Relaxed structures: K4SnS4

Biaxial strain was applied to K4SnS4 in the (001) plane. Positive strain is tensile. Indices refer to the conventional cell of the ordered crystal (P-43m). The atoms and the rest of the lattice relaxed, so that the only stress is the imposed one.

K4SnS4 (P-43m), -1.5% biaxial strain in the (001) plane, relaxed in PBE (VASP):
{"group": "P-42m", "cell": {"a": 6.48, "c": 6.65}, "sites": [["K", "4n", 0.2147, 0.2147, 0.786], ["S", "4n", 0.2849, 0.2849, 0.2864], ["Sn", "1b", 0.5, 0.5, 0.5]]}

K4SnS4 (P-43m), -0.75% biaxial strain in the (001) plane, relaxed in PBE (VASP):
{"group": "P-42m", "cell": {"a": 6.529, "c": 6.613}, "sites": [["K", "4n", 0.215, 0.215, 0.7852], ["S", "4n", 0.2857, 0.2857, 0.2864], ["Sn", "1b", 0.5, 0.5, 0.5]]}

K4SnS4 (P-43m), +0.75% biaxial strain in the (001) plane, relaxed in PBE (VASP):
{"group": "P-42m", "cell": {"a": 6.628, "c": 6.547}, "sites": [["K", "4n", 0.2159, 0.2159, 0.7843], ["S", "4n", 0.2873, 0.2873, 0.2865], ["Sn", "1b", 0.5, 0.5, 0.5]]}

K4SnS4 (P-43m), +1.5% biaxial strain in the (001) plane, relaxed in PBE (VASP):
{"group": "P-42m", "cell": {"a": 6.678, "c": 6.518}, "sites": [["K", "4n", 0.2166, 0.2166, 0.7841], ["S", "4n", 0.2881, 0.2881, 0.2866], ["Sn", "1b", 0.5, 0.5, 0.5]]}

K4SnS4 (P-43m), +1.5% biaxial strain in the (001) plane, other dimensions held, relaxed in PBE (VASP):
{"group": "P-42m", "cell": {"a": 6.678, "c": 6.579}, "sites": [["K", "4n", 0.2171, 0.2171, 0.7836], ["S", "4n", 0.2885, 0.2885, 0.2875], ["Sn", "1b", 0.5, 0.5, 0.5]]}
